Relaxed structures: Fm-3m PbS(100) on P4/n SrBr2(001)

8 cells of PbS(100) on 1 of SrBr2(001), with [010] along [100]; the film is strained by −2.5% and −2.5% in the plane and +0.9% along its normal. The learned potential PET-MAD placed the film on the substrate, for up to three pairs of terminations. DFT then relaxed up to 6 Å on each side of the interface, with the rest of the substrate held and the rest of the film rigid, and the same atoms of each slab alone.

The interface (60 Br, 64 Pb, 64 S and 30 Sr atoms), relaxed in r2SCAN+rVV10:
218
Lattice="11.5981 0 0 0 11.5981 0 0 0 57.6" pbc="T T F"
Br 5.801 5.802 6.611
Br 2.405 4.818 7.831
Br 9.191 6.784 7.826
Br 10.686 3.169 7.86
Br 0.916 8.433 7.865
Sr 7.628 4.191 8.446
Sr 3.972 7.41 8.447
Sr 1.851 1.99 8.79
Sr 9.742 9.612 8.797
Sr 0 5.803 9.394
Br 8.168 1.005 9.467
Br 4.79 2.443 9.527
Br 6.806 9.158 9.528
Br 3.433 10.596 9.465
Br 0.001 -0.001 10.155
Br 5.799 5.8 10.299
Br 9.154 4.769 11.13
Br 2.442 6.83 11.133
Sr 5.798 0.004 11.258
Br 0.994 3.408 11.286
Br 10.605 8.193 11.289
Sr 9.836 1.864 12.024
Sr 1.763 9.741 12.025
Sr 3.95 4.086 12.077
Sr 7.644 7.516 12.08
Br 3.352 1.089 12.916
Br 6.888 2.447 12.916
Br 4.71 9.151 12.916
Br 8.246 10.509 12.916
Br 0 0 13.819
Br 5.799 5.799 13.819
Br 10.509 3.352 14.722
Br 2.447 4.71 14.722
Br 9.151 6.888 14.722
Br 1.089 8.246 14.722
Sr 1.881 1.719 15.601
Sr 7.518 3.919 15.601
Sr 4.08 7.68 15.601
Sr 9.717 9.879 15.601
Sr 0 5.799 16.358
Br 8.212 1.022 16.606
Br 4.777 2.413 16.606
Br 6.821 9.185 16.606
Br 3.386 10.576 16.606
Br 0 0 17.362
Br 5.799 5.799 17.362
Br 1.022 3.386 18.118
Br 9.185 4.777 18.118
Br 2.413 6.821 18.118
Br 10.576 8.212 18.118
Sr 5.799 0 18.366
Sr 9.879 1.881 19.123
Sr 3.919 4.08 19.123
Sr 7.68 7.518 19.123
Sr 1.719 9.717 19.123
Br 3.352 1.089 20.002
Br 6.888 2.447 20.002
Br 4.71 9.151 20.002
Br 8.246 10.509 20.002
Br 0 0 20.905
Br 5.799 5.799 20.905
Br 10.509 3.352 21.808
Br 2.447 4.71 21.808
Br 9.151 6.888 21.808
Br 1.089 8.246 21.808
Sr 1.874 1.766 22.631
Sr 9.726 9.83 22.63
Sr 7.493 3.966 22.731
Sr 4.106 7.632 22.732
Br 8.191 1.007 23.487
Sr 0.002 5.799 23.45
Br 3.409 10.589 23.497
Br 4.752 2.483 23.611
Br 6.849 9.115 23.613
Br 0.001 11.595 24.258
Br 5.803 5.801 24.72
Sr 5.804 0.001 25.227
Br 9.257 4.811 25.227
Br 2.345 6.792 25.227
Br 1.061 3.355 25.272
Br 10.546 8.244 25.277
Sr 9.8 1.812 25.965
Sr 1.801 9.793 25.979
Sr 3.997 3.903 26.35
Sr 7.614 7.699 26.352
Br 6.839 2.646 26.794
Br 4.768 8.948 26.802
Br 3.451 0.893 26.928
Br 8.168 10.709 26.92
Br 0.013 0.029 27.585
S 4.298 4.431 29.375
S 7.366 7.214 29.385
Pb 7.267 4.298 29.846
Pb 4.406 7.351 29.845
Pb 4.387 1.466 29.969
S 10.135 4.313 29.985
Pb 1.468 4.403 29.996
Pb 10.207 7.25 29.994
S 1.533 7.339 29.982
Pb 7.298 10.182 29.975
Pb 10.218 1.379 30.135
Pb 1.467 10.275 30.127
S 7.323 1.409 30.166
S 4.361 10.239 30.169
S 1.544 1.56 30.265
S 10.138 10.09 30.269
Pb 10.166 4.339 32.843
S 1.499 4.431 32.841
S 7.255 4.389 32.787
S 10.183 7.22 32.842
Pb 1.517 7.313 32.842
S 4.425 7.262 32.795
S 4.408 1.512 32.941
Pb 7.29 1.456 32.928
S 7.277 10.14 32.948
Pb 4.395 10.195 32.929
S 10.204 1.444 32.962
Pb 1.517 1.509 32.987
Pb 4.392 4.378 32.974
Pb 7.29 7.274 32.972
Pb 10.169 10.142 32.989
S 1.481 10.208 32.951
S 1.491 1.476 35.971
Pb 4.391 1.476 35.971
S 7.29 1.476 35.971
Pb 10.19 1.476 35.971
Pb 1.491 4.376 35.971
S 4.391 4.376 35.971
Pb 7.29 4.376 35.971
S 10.19 4.376 35.971
S 1.491 7.275 35.971
Pb 4.391 7.275 35.971
S 7.29 7.275 35.971
Pb 10.19 7.275 35.971
Pb 1.491 10.175 35.971
S 4.391 10.175 35.971
Pb 7.29 10.175 35.971
S 10.19 10.175 35.971
Pb 1.491 1.476 38.969
S 4.391 1.476 38.969
Pb 7.29 1.476 38.969
S 10.19 1.476 38.969
S 1.491 4.376 38.969
Pb 4.391 4.376 38.969
S 7.29 4.376 38.969
Pb 10.19 4.376 38.969
Pb 1.491 7.275 38.969
S 4.391 7.275 38.969
Pb 7.29 7.275 38.969
S 10.19 7.275 38.969
S 1.491 10.175 38.969
Pb 4.391 10.175 38.969
S 7.29 10.175 38.969
Pb 10.19 10.175 38.969
S 1.491 1.476 41.967
Pb 4.391 1.476 41.967
S 7.29 1.476 41.967
Pb 10.19 1.476 41.967
Pb 1.491 4.376 41.967
S 4.391 4.376 41.967
Pb 7.29 4.376 41.967
S 10.19 4.376 41.967
S 1.491 7.275 41.967
Pb 4.391 7.275 41.967
S 7.29 7.275 41.967
Pb 10.19 7.275 41.967
Pb 1.491 10.175 41.967
S 4.391 10.175 41.967
Pb 7.29 10.175 41.967
S 10.19 10.175 41.967
Pb 1.491 1.476 44.965
S 4.391 1.476 44.965
Pb 7.29 1.476 44.965
S 10.19 1.476 44.965
S 1.491 4.376 44.965
Pb 4.391 4.376 44.965
S 7.29 4.376 44.965
Pb 10.19 4.376 44.965
Pb 1.491 7.275 44.965
S 4.391 7.275 44.965
Pb 7.29 7.275 44.965
S 10.19 7.275 44.965
S 1.491 10.175 44.965
Pb 4.391 10.175 44.965
S 7.29 10.175 44.965
Pb 10.19 10.175 44.965
S 1.496 1.471 48.14
Pb 4.394 1.474 48.071
S 7.295 1.471 48.14
Pb 10.193 1.474 48.071
Pb 1.494 4.374 48.071
S 4.396 4.371 48.14
Pb 7.293 4.374 48.071
S 10.195 4.371 48.14
S 1.496 7.27 48.14
Pb 4.394 7.273 48.071
S 7.295 7.27 48.14
Pb 10.193 7.273 48.071
Pb 1.494 10.173 48.071
S 4.396 10.17 48.14
Pb 7.293 10.173 48.071
S 10.195 10.17 48.14
S 4.395 1.471 50.865
S 10.194 1.471 50.865
S 1.496 4.371 50.865
S 7.295 4.371 50.865
S 4.395 7.27 50.865
S 10.194 7.27 50.865
S 1.496 10.17 50.865
S 7.295 10.17 50.865
Pb 1.492 1.469 50.953
Pb 7.291 1.469 50.953
Pb 4.391 4.369 50.953
Pb 10.19 4.369 50.953
Pb 1.492 7.268 50.953
Pb 7.291 7.268 50.953
Pb 4.391 10.168 50.953
Pb 10.19 10.168 50.953

The strained slab of Fm-3m PbS(100) alone (64 Pb and 64 S atoms), relaxed in r2SCAN+rVV10:
128
Lattice="11.5981 0 0 0 11.5981 0 0 0 34.56" pbc="T T F"
Pb 4.394 1.473 6.796
Pb 10.192 1.472 6.796
Pb 1.491 4.374 6.797
Pb 7.289 4.373 6.795
Pb 4.392 7.272 6.796
Pb 10.191 7.272 6.793
Pb 1.493 10.172 6.794
Pb 7.293 10.172 6.796
S 1.498 1.477 6.884
S 7.297 1.476 6.883
S 4.395 4.375 6.884
S 10.193 4.375 6.885
S 1.497 7.274 6.883
S 7.296 7.275 6.884
S 4.397 10.174 6.884
S 10.197 10.172 6.883
S 4.396 1.475 9.608
S 10.195 1.474 9.609
S 1.498 4.374 9.608
S 7.298 4.374 9.608
S 4.397 7.276 9.608
S 10.197 7.276 9.608
S 1.496 10.172 9.609
S 7.296 10.173 9.608
Pb 1.495 1.476 9.676
Pb 7.294 1.477 9.675
Pb 4.396 4.378 9.676
Pb 10.195 4.378 9.677
Pb 1.496 7.276 9.676
Pb 7.295 7.276 9.675
Pb 4.394 10.178 9.676
Pb 10.194 10.177 9.676
S 1.492 1.48 12.785
Pb 4.392 1.48 12.785
S 7.291 1.48 12.785
Pb 10.191 1.48 12.785
Pb 1.492 4.38 12.785
S 4.392 4.38 12.785
Pb 7.291 4.38 12.785
S 10.191 4.38 12.785
S 1.492 7.279 12.785
Pb 4.392 7.279 12.785
S 7.291 7.279 12.785
Pb 10.191 7.279 12.785
Pb 1.492 10.179 12.785
S 4.392 10.179 12.785
Pb 7.291 10.179 12.785
S 10.191 10.179 12.785
Pb 1.492 1.48 15.783
S 4.392 1.48 15.783
Pb 7.291 1.48 15.783
S 10.191 1.48 15.783
S 1.492 4.38 15.783
Pb 4.392 4.38 15.783
S 7.291 4.38 15.783
Pb 10.191 4.38 15.783
Pb 1.492 7.279 15.783
S 4.392 7.279 15.783
Pb 7.291 7.279 15.783
S 10.191 7.279 15.783
S 1.492 10.179 15.783
Pb 4.392 10.179 15.783
S 7.291 10.179 15.783
Pb 10.191 10.179 15.783
S 1.492 1.48 18.781
Pb 4.392 1.48 18.781
S 7.291 1.48 18.781
Pb 10.191 1.48 18.781
Pb 1.492 4.38 18.781
S 4.392 4.38 18.781
Pb 7.291 4.38 18.781
S 10.191 4.38 18.781
S 1.492 7.279 18.781
Pb 4.392 7.279 18.781
S 7.291 7.279 18.781
Pb 10.191 7.279 18.781
Pb 1.492 10.179 18.781
S 4.392 10.179 18.781
Pb 7.291 10.179 18.781
S 10.191 10.179 18.781
Pb 1.492 1.48 21.779
S 4.392 1.48 21.779
Pb 7.291 1.48 21.779
S 10.191 1.48 21.779
S 1.492 4.38 21.779
Pb 4.392 4.38 21.779
S 7.291 4.38 21.779
Pb 10.191 4.38 21.779
Pb 1.492 7.279 21.779
S 4.392 7.279 21.779
Pb 7.291 7.279 21.779
S 10.191 7.279 21.779
S 1.492 10.179 21.779
Pb 4.392 10.179 21.779
S 7.291 10.179 21.779
Pb 10.191 10.179 21.779
Pb 4.395 1.478 24.885
Pb 10.194 1.478 24.885
Pb 1.496 4.377 24.885
Pb 7.295 4.377 24.885
Pb 4.395 7.277 24.885
Pb 10.194 7.277 24.885
Pb 1.496 10.177 24.885
Pb 7.295 10.177 24.885
S 1.497 1.475 24.954
S 7.296 1.475 24.954
S 4.397 4.375 24.954
S 10.196 4.375 24.954
S 1.497 7.274 24.954
S 7.296 7.274 24.954
S 4.397 10.174 24.954
S 10.196 10.174 24.954
S 4.396 1.475 27.679
S 10.195 1.475 27.679
S 1.497 4.375 27.679
S 7.296 4.375 27.679
S 4.396 7.274 27.679
S 10.195 7.274 27.679
S 1.497 10.174 27.679
S 7.296 10.174 27.679
Pb 1.493 1.473 27.767
Pb 7.292 1.473 27.767
Pb 4.393 4.372 27.767
Pb 10.191 4.372 27.767
Pb 1.493 7.272 27.767
Pb 7.292 7.272 27.767
Pb 4.393 10.171 27.767
Pb 10.191 10.171 27.767
